Relaxed structures from a DFT study of randomly placed Si vacancies in W5Si3 (I4/mcm); 6.2 per 100 lattice sites, or 17% of the Si sites

They can include metastable forms, forms that only their symmetry keeps from distorting, and reference structures, such as a clean host or a free molecule. Many lattices were held, and may come from another functional. Learned potentials proposed many of the starting structures, and made any amorphous part.

A periodic cell (60 Si and 120 W atoms), relaxed in PBEsol with the lattice free:
180
Lattice="-9.4537 -9.4551 0.0093 -9.4922 9.4935 -0.002 0.0055 0.0086 -14.7148" pbc="T T T"
Si -12.644 -1.569 -14.705
Si -6.331 1.655 -14.684
W -9.446 -4.719 -13.502
Si -9.474 0.027 -13.487
W -4.746 -0.011 -13.494
W -14.196 0.07 -13.504
W -9.408 4.835 -13.498
Si -9.477 9.479 -13.506
Si -4.766 4.76 -13.404
Si -7.84 -6.309 -12.318
W -6.799 -4.043 -12.285
Si -11.064 -3.106 -12.25
W -4.046 -2.65 -12.302
W -8.746 -2.104 -12.282
Si -15.799 -1.568 -12.313
Si -6.325 -1.601 -12.258
W -11.59 -0.662 -12.252
W -2.13 -0.714 -12.259
W -16.811 0.75 -12.268
W -7.35 0.725 -12.262
Si -3.152 1.609 -12.276
W -10.176 2.172 -12.275
W -14.884 2.704 -12.302
W -12.111 4.083 -12.283
Si -11.1 6.35 -12.31
W -8.781 7.336 -12.262
W -10.177 -7.314 -12.25
W -12.097 -5.396 -12.214
W -13.518 -2.6 -12.215
Si -12.605 1.655 -12.21
W -5.425 2.657 -12.203
Si -7.871 3.158 -12.224
W -6.877 5.441 -12.223
Si -14.193 4.774 -11.078
W -9.437 -4.706 -11.036
W -14.207 0.041 -11.037
Si -9.465 0.035 -10.964
W -4.751 0.006 -11.024
W -9.585 4.669 -11.019
Si -9.485 9.494 -11.044
W -12.091 -3.976 -9.86
W -14.882 -2.594 -9.851
W -8.735 -7.316 -9.814
Si -11.075 -6.296 -9.808
W -6.829 -5.405 -9.786
Si -7.861 -3.109 -9.771
W -5.438 -2.581 -9.778
W -10.148 -2.083 -9.775
Si -3.137 -1.623 -9.824
Si -12.573 -1.506 -9.794
W -16.8 -0.701 -9.802
W -2.147 0.712 -9.808
W -11.508 0.865 -9.752
Si -15.788 1.649 -9.839
Si -6.391 1.609 -9.781
W -8.875 2.186 -9.766
W -13.455 2.642 -9.791
W -4.079 2.623 -9.843
W -6.847 4.047 -9.826
W -12.033 5.393 -9.793
Si -7.912 6.301 -9.833
W -10.2 7.367 -9.801
W -7.383 -0.682 -9.727
Si -14.186 -4.694 -8.666
Si -9.448 -9.442 -8.572
W -9.466 -4.713 -8.572
Si -4.715 -4.704 -8.563
W -14.211 0.042 -8.569
W -9.558 4.688 -8.597
W -4.805 -0.053 -8.549
W -12.066 -5.394 -7.36
W -8.674 -2.034 -7.395
W -11.575 -0.625 -7.388
W -7.307 0.61 -7.371
W -16.796 0.753 -7.353
Si -12.606 1.647 -7.384
W -10.171 2.103 -7.405
Si -7.877 3.1 -7.383
W -12.07 4.058 -7.373
W -6.878 5.438 -7.356
W -8.781 7.354 -7.36
W -10.165 -7.298 -7.345
Si -7.837 -6.29 -7.337
W -6.882 -3.938 -7.347
Si -11.023 -3.069 -7.337
W -13.47 -2.547 -7.348
W -4.106 -2.537 -7.346
Si -15.794 -1.572 -7.347
W -2.123 -0.7 -7.35
Si -3.168 1.585 -7.292
W -5.434 2.637 -7.344
W -14.899 2.653 -7.35
Si -11.115 6.36 -7.3
Si -9.473 0.017 -6.18
Si -9.457 -9.429 -6.114
W -9.538 -4.801 -6.107
Si -14.166 -4.678 -6.136
Si -4.728 -4.705 -6.057
W -4.816 -0.09 -6.132
W -14.116 -0.025 -6.097
W -9.46 4.752 -6.125
W -8.802 -7.264 -4.886
W -6.822 -5.407 -4.876
W -11.973 -4.091 -4.906
Si -7.936 -3.133 -4.936
W -5.45 -2.612 -4.878
W -14.831 -2.487 -4.892
W -10.287 -2.094 -4.907
Si -3.134 -1.609 -4.857
W -16.81 -0.662 -4.9
W -7.321 -0.69 -4.887
W -11.67 0.686 -4.887
W -2.167 0.76 -4.882
Si -15.781 1.623 -4.857
Si -6.296 1.63 -4.929
W -8.754 2.131 -4.882
W -3.91 2.613 -4.869
W -13.513 2.689 -4.853
Si -11.07 3.142 -4.92
W -6.84 4.062 -4.892
W -12.127 5.435 -4.854
W -10.177 7.375 -4.884
Si -7.843 6.36 -4.846
Si -9.456 -9.439 -3.659
W -9.529 -4.802 -3.699
Si -14.175 -4.674 -3.671
W -14.208 -0.112 -3.673
Si -9.491 0.012 -3.679
W -4.643 0.089 -3.653
W -9.494 4.753 -3.663
W -10.284 -7.294 -2.493
W -12.051 -5.515 -2.475
W -6.736 -4.084 -2.491
Si -11.121 -3.132 -2.492
W -4.075 -2.781 -2.459
W -13.6 -2.497 -2.451
W -8.732 -2.146 -2.464
Si -6.275 -1.572 -2.462
W -5.339 2.556 -2.461
W -14.866 2.82 -2.466
Si -7.828 3.194 -2.454
W -12.208 4.123 -2.46
Si -7.874 -6.349 -2.421
W -11.615 -0.68 -2.441
W -2.195 -0.67 -2.445
W -16.741 0.709 -2.448
W -7.345 0.748 -2.442
Si -12.676 1.618 -2.435
W -10.22 2.188 -2.447
W -6.888 5.58 -2.411
Si -11.063 6.388 -2.439
W -8.663 7.353 -2.417
W -14.302 -0.023 -1.258
W -9.442 -4.712 -1.244
Si -9.476 0.013 -1.227
Si 0 0.002 -1.234
W -4.674 0.058 -1.244
W -9.418 4.839 -1.196
Si -4.752 4.752 -1.208
W -8.731 -7.314 -0.011
Si -11.062 -6.321 -0.04
W -6.662 -5.337 -0.001
W -12.087 -4.029 0.006
Si -7.86 -3.13 -0.016
W -5.366 -2.781 -0.002
W -15.02 -2.566 -0.01
W -10.211 -2.112 -0.012
Si -3.131 -1.61 -0.029
W -16.799 -0.767 -0.036
W -7.3 -0.717 -0.01
W -2.132 0.711 -0.001
W -11.649 0.791 0.001
Si -15.808 1.643 -0.018
W -8.757 2.143 -0.017
W -4.044 2.604 -0.011
W -13.554 2.782 0.004
Si -11.052 3.223 -0.005
W -6.936 4.144 -0.005
W -12.267 5.402 -0.004
W -10.165 7.297 -0.014

A periodic cell (60 Si and 120 W atoms), relaxed in PBEsol with the lattice free:
180
Lattice="-9.4757 9.4695 -0.0062 4.7381 4.7272 12.2519 9.4715 9.4684 -4.9045" pbc="T T T"
W -0.005 14.218 -3.677
Si 4.717 14.229 -3.671
Si 0.038 18.946 -3.676
W 5.426 6.883 -2.474
W 2.128 10.192 -2.461
W -0.69 11.605 -2.454
W 4.043 12.096 -2.45
Si 1.631 12.644 -2.494
W -2.593 13.512 -2.469
Si 3.093 7.875 -2.424
W 7.359 8.774 -2.443
Si 6.33 11.073 -2.445
W 8.758 11.604 -2.446
W 6.847 13.515 -2.439
W 2.603 15.025 -2.412
Si -1.587 15.823 -2.431
W 0.779 16.807 -2.436
Si 4.732 4.729 -1.172
W -4.742 9.476 -1.223
Si -0.01 9.452 -1.225
W 4.729 9.466 -1.228
Si 4.718 14.249 -1.15
W 0.091 14.292 -1.206
Si 0.047 18.936 -1.225
Si -1.637 3.153 -0.058
Si -3.13 7.869 -0.07
W 2.166 18.012 -0.057
W 0.708 2.15 0.019
W 2.636 4.053 0.01
W -2.609 5.444 0.035
W 4.061 6.814 0.021
W -5.419 6.859 -0.039
W -0.71 7.323 -0.008
Si 6.353 7.869 0.029
W -7.321 8.761 -0.007
W 2.132 8.762 0.022
W -2.135 10.204 0.002
W 7.363 10.207 0.007
Si -6.321 11.09 0.044
Si 3.152 11.119 0.006
W 0.718 11.604 0.01
W 10.252 11.623 0.004
W -4.034 12.116 0.013
W 5.437 12.131 0.049
Si 7.885 12.643 -0.001
Si -1.576 12.654 0.024
W 2.561 13.611 0.032
W -2.663 14.893 0.018
W -0.665 16.757 0.005
Si 1.617 6.331 0.063
W 6.814 14.948 0.077
W 4.148 16.365 0.066
W 0.007 4.74 1.222
W -4.8 9.394 1.246
W 4.73 9.443 1.234
W 0.046 14.27 1.208
Si 0.028 18.909 1.208
Si -0.006 9.46 1.254
W 2.795 5.345 2.44
W 5.341 6.659 2.422
W -2.126 8.747 2.442
W 2.129 10.188 2.434
Si 6.329 11.071 2.44
W 8.765 11.593 2.435
W 4.046 12.108 2.428
W -5.369 12.258 2.432
Si 11.116 12.65 2.4
W -2.784 13.525 2.433
W 6.847 13.538 2.407
W 2.612 14.887 2.371
Si 7.943 15.836 2.433
W 5.519 16.375 2.39
W 0.697 16.773 2.435
Si 3.161 17.312 2.383
W 2.149 19.634 2.404
Si 1.618 3.114 2.475
W -4.106 6.941 2.453
W 0.716 7.318 2.488
Si 3.13 7.839 2.525
W 7.313 8.719 2.455
W -7.247 10.131 2.466
Si -3.202 11.026 2.501
W -0.773 11.611 2.454
Si 1.584 12.6 2.463
Si -1.653 15.764 2.473
Si -1.632 6.337 2.565
Si 4.745 14.246 3.561
W 4.765 18.925 3.642
W 0.041 4.749 3.674
W -4.733 9.296 3.664
W 4.722 9.429 3.694
W -0.068 14.17 3.665
W 9.494 14.218 3.672
Si -0.015 18.91 3.658
Si -0.005 9.461 3.755
Si 1.587 15.776 4.843
W 2.799 4.084 4.915
Si 1.559 6.35 4.936
Si 6.299 7.807 4.866
W 2.113 8.729 4.945
W -2.174 10.077 4.921
W 7.311 10.165 4.9
Si -6.295 10.978 4.878
Si 3.119 11.031 4.941
W 0.704 11.542 4.914
W 10.181 11.597 4.888
W 5.419 12.061 4.897
W -4.118 12.247 4.915
Si -1.618 12.526 4.942
Si 7.872 12.607 4.862
W 2.593 13.476 4.902
W 12.078 13.53 4.88
W -2.824 14.771 4.913
W 6.892 14.916 4.908
W 4.05 16.321 4.901
W -0.764 16.753 4.908
W 8.793 16.851 4.858
Si 6.366 17.345 4.872
W 2.126 18.212 4.885
Si 3.147 20.543 4.855
W 4.063 6.655 4.958
W -0.843 7.457 4.985
W 0.031 4.745 6.127
W -4.615 9.399 6.079
W -0.037 14.178 6.115
Si 4.745 14.187 6.1
W 9.403 14.316 6.136
Si -0.019 18.913 6.107
W 4.75 18.946 6.11
W 4.631 9.338 6.155
W 2.695 5.546 7.275
W 5.315 6.874 7.311
W 0.752 7.553 7.302
W 7.313 8.743 7.34
W -1.886 8.871 7.325
Si 6.264 11.035 7.346
Si -3.138 11.069 7.318
W -0.663 11.415 7.344
W 8.723 11.589 7.331
W -5.427 12.106 7.32
Si 11.02 12.65 7.337
W -2.613 13.468 7.346
W 6.921 13.541 7.34
W 2.608 14.893 7.344
W 12.087 14.922 7.346
Si -1.675 15.774 7.3
W 5.51 16.337 7.338
W 0.699 16.782 7.348
W 10.103 16.751 7.349
Si 3.156 17.327 7.332
W 2.128 19.663 7.327
W 4.012 21.561 7.339
W 1.997 10.019 7.357
W 3.981 12.027 7.368
Si 1.574 12.554 7.351
W 7.361 18.152 7.35
Si 6.36 20.514 7.38
Si -4.731 14.203 8.483
W 4.539 9.452 8.571
Si 9.468 9.462 8.577
W -0.005 14.197 8.568
Si 4.745 14.176 8.57
W 9.386 14.275 8.551
Si 1.606 6.394 9.646
W 2.14 8.848 9.704
W 0.851 11.462 9.706
W 4.023 6.853 9.794
Si 6.286 7.903 9.782
W -2.07 10.15 9.798
W 7.328 10.174 9.777
W 5.359 11.993 9.796
W -3.993 12.069 9.797
Si -1.526 12.56 9.755
W 2.572 13.46 9.773
W -2.618 14.912 9.797
Si 1.605 15.797 9.828
W -0.734 16.797 9.772
Si 0.033 9.444 10.979
W 4.663 9.54 11.001
Si -4.729 14.203 11.005

A periodic cell (60 Si and 120 W atoms), relaxed in PBEsol with the lattice free:
180
Lattice="0.0045 -9.4875 -9.8044 -9.4746 9.4911 -4.9013 9.4789 9.4909 -4.91" pbc="T T T"
Si 0.047 9.513 -18.306
W 2.624 5.406 -17.208
Si -1.586 6.368 -17.145
W 0.707 7.375 -17.084
Si 4.735 4.747 -16.037
Si -4.752 4.736 -15.931
W 0.105 4.829 -15.913
W -0.585 7.355 -14.755
W 2.126 8.81 -14.779
W -2.07 10.164 -14.766
W 0.848 11.526 -14.752
W -2.073 0.731 -14.673
W 7.379 0.815 -14.709
Si 3.146 1.608 -14.744
W 0.705 2.114 -14.685
W -4.038 2.557 -14.707
W 5.494 2.622 -14.717
Si -1.556 3.187 -14.708
W -6.87 3.918 -14.694
W 2.555 4.093 -14.724
W -2.607 5.456 -14.708
W 3.9 6.868 -14.725
Si -3.074 7.888 -14.714
W 4.755 0.011 -13.487
W -4.839 0.086 -13.493
Si -4.752 4.739 -13.483
W 0.083 4.85 -13.494
Si 4.735 4.755 -13.517
Si 0.033 9.479 -13.489
W 0.024 14.241 -13.494
Si 3.103 7.896 -12.351
Si -1.613 -3.122 -12.291
W -4.065 -2.606 -12.282
W 5.452 -2.609 -12.255
W 0.679 -2.11 -12.346
Si 3.134 -1.607 -12.283
W -2.132 -0.691 -12.29
W 2.116 0.683 -12.333
Si -3.108 1.594 -12.275
Si 6.374 1.621 -12.288
W -0.671 2.132 -12.296
W 4.042 2.617 -12.276
Si 1.602 3.134 -12.265
W -2.606 4.037 -12.263
W 6.898 4.054 -12.272
W -6.891 5.487 -12.28
W 2.58 5.464 -12.289
Si -1.63 6.373 -12.272
W -4.091 6.948 -12.259
W 5.433 6.895 -12.287
Si -3.196 11.069 -12.266
Si 1.621 12.614 -12.271
W 2.575 -4.038 -12.243
Si -6.35 -1.624 -12.216
W 7.408 -0.671 -12.232
W -7.358 0.688 -12.187
W 8.833 2.113 -12.207
W -5.417 2.578 -12.242
Si -7.839 3.142 -12.249
W 0.661 7.412 -12.195
W -2.049 8.839 -12.19
W 2.061 10.164 -12.151
W -0.685 11.563 -12.218
Si 0.011 0.001 -11.146
W -0.105 -4.809 -11.031
W 4.751 0.004 -11.03
W -4.815 0.083 -11.01
Si -4.756 4.738 -11.029
Si 4.74 4.745 -11.047
W -0.006 4.753 -11.026
W -4.802 9.399 -11.046
W 4.643 9.553 -11.025
W 0.032 14.231 -11.03
W 0.811 11.546 -9.882
W 0.625 -7.255 -9.79
W -2.562 -4.095 -9.816
Si 1.566 -3.212 -9.799
W 4.022 -2.598 -9.796
W -0.735 -2.113 -9.802
Si -3.231 -1.618 -9.843
W 2.131 -0.724 -9.806
W -2.132 0.684 -9.805
Si 3.137 1.599 -9.787
W 0.697 2.146 -9.785
W -4.101 2.545 -9.796
W 5.475 2.603 -9.798
Si -1.637 3.13 -9.822
Si 7.951 3.106 -9.795
W -6.894 4 -9.811
W 2.602 4.044 -9.819
W -2.611 5.452 -9.808
W 6.873 5.46 -9.805
Si -7.851 6.356 -9.842
Si 1.59 6.383 -9.814
W -5.429 6.88 -9.813
W 4.031 6.878 -9.817
W -0.702 7.38 -9.826
Si -3.125 7.893 -9.789
Si 6.31 7.932 -9.812
W 2.179 8.873 -9.841
W -2.093 10.176 -9.837
W -4.012 12.11 -9.848
Si -1.548 12.609 -9.833
W 2.665 13.456 -9.761
W -2.606 14.96 -9.812
Si 1.641 15.836 -9.768
W -0.679 16.864 -9.818
Si 0.029 9.49 -8.65
W -0.103 -4.841 -8.609
W 4.696 -0.098 -8.566
Si 0.022 0.013 -8.601
W -4.822 0.095 -8.597
Si -4.753 4.721 -8.563
W 0.065 4.671 -8.56
Si 4.72 4.738 -8.583
W -4.728 9.505 -8.58
W 4.656 9.556 -8.605
W 0.006 14.236 -8.574
W 4.05 12.145 -7.459
Si -1.577 -3.117 -7.364
W 0.784 -2.14 -7.369
W -2.146 -0.695 -7.368
W 2.225 0.639 -7.367
W -0.635 2.211 -7.358
W -5.437 2.565 -7.362
W 3.912 2.607 -7.366
W 6.879 4.008 -7.353
Si 7.883 6.345 -7.35
W 0.7 7.369 -7.359
Si -6.316 7.875 -7.359
W -0.675 11.613 -7.374
W -5.416 12.091 -7.354
Si 1.609 12.593 -7.429
W -2.593 13.536 -7.365
Si -3.104 1.605 -7.32
W -2.617 4.039 -7.348
W -6.846 5.436 -7.329
W 2.526 5.387 -7.346
Si -1.556 6.31 -7.316
W -4.004 6.868 -7.34
W 5.444 6.883 -7.349
W -8.761 7.359 -7.343
Si 3.128 7.844 -7.291
W -2.111 8.772 -7.349
W 7.356 8.807 -7.341
W -7.313 10.193 -7.306
W 2.142 10.155 -7.341
Si -3.109 11.089 -7.345
Si 6.342 11.12 -7.333
W 0.009 -4.749 -6.14
Si 0.019 0.017 -6.145
W 0.151 4.741 -6.128
Si 4.701 4.749 -6.133
Si 0.01 9.475 -6.061
W 4.735 9.501 -6.143
W -4.794 9.55 -6.107
Si -4.738 4.712 -6.033
W -0.704 -2.121 -4.911
W 2.146 -0.68 -4.914
W -2.126 0.736 -4.9
Si 3.139 1.644 -4.936
W 0.697 2.153 -4.935
W -4.113 2.561 -4.861
Si -1.61 3.204 -4.878
W 2.535 4.116 -4.91
W -2.631 5.489 -4.88
W -5.399 6.855 -4.859
W 4.015 6.909 -4.899
W -0.645 7.321 -4.872
Si -3.135 7.948 -4.882
Si 6.362 7.926 -4.887
W -7.267 8.821 -4.878
W 2.06 8.697 -4.827
Si 0.019 0.021 -3.665
Si 4.713 4.748 -3.682
W 0.09 4.819 -3.702
W -2.623 4.075 -2.497
W -0.702 2.168 -2.444
Si 1.612 3.135 -2.402
Si 0.032 0.036 -1.194
